Relaxed crystal structures

Sb2TeS2 (Pnma), relaxed in r2SCAN+rVV10:
{"group": "Pnma", "cell": {"a": 11.779, "b": 3.99, "c": 11.527}, "sites": [["Sb", "4c", 0.465, 0.25, 0.1596], ["Sb", "4c", 0.1536, 0.25, 0.9439], ["Te", "4c", 0.0725, 0.75, 0.1354], ["S", "4c", 0.2057, 0.75, 0.7945], ["S", "4c", 0.3762, 0.75, 0.0514]]}

As4Te3S3 (Pmc21), relaxed in r2SCAN+rVV10:
{"group": "Pmc2_1", "cell": {"a": 3.776, "b": 11.29, "c": 11.931}, "sites": [["As", "2a", 0, 0.1011, 0], ["As", "2a", 0, 0.3087, 0.3132], ["As", "2b", 0.5, 0.2135, 0.5897], ["As", "2b", 0.5, 0.4155, 0.8859], ["Te", "2a", 0, 0.051, 0.6702], ["Te", "2a", 0, 0.3987, 0.5152], ["Te", "2b", 0.5, 0.1277, 0.3859], ["S", "2a", 0, 0.3074, 0.817], ["S", "2b", 0.5, 0.2066, 0.0707], ["S", "2b", 0.5, 0.4491, 0.2438]]}

Sb2TeS2 (Pnma), relaxed in r2SCAN+rVV10:
{"group": "Pnma", "cell": {"a": 12.253, "b": 3.975, "c": 11.337}, "sites": [["Sb", "4c", 0.4715, 0.25, 0.1668], ["Sb", "4c", 0.1412, 0.25, 0.9776], ["S", "4c", 0.0352, 0.75, 0.1252], ["Te", "4c", 0.2247, 0.75, 0.8062], ["S", "4c", 0.3873, 0.75, 0.0557]]}
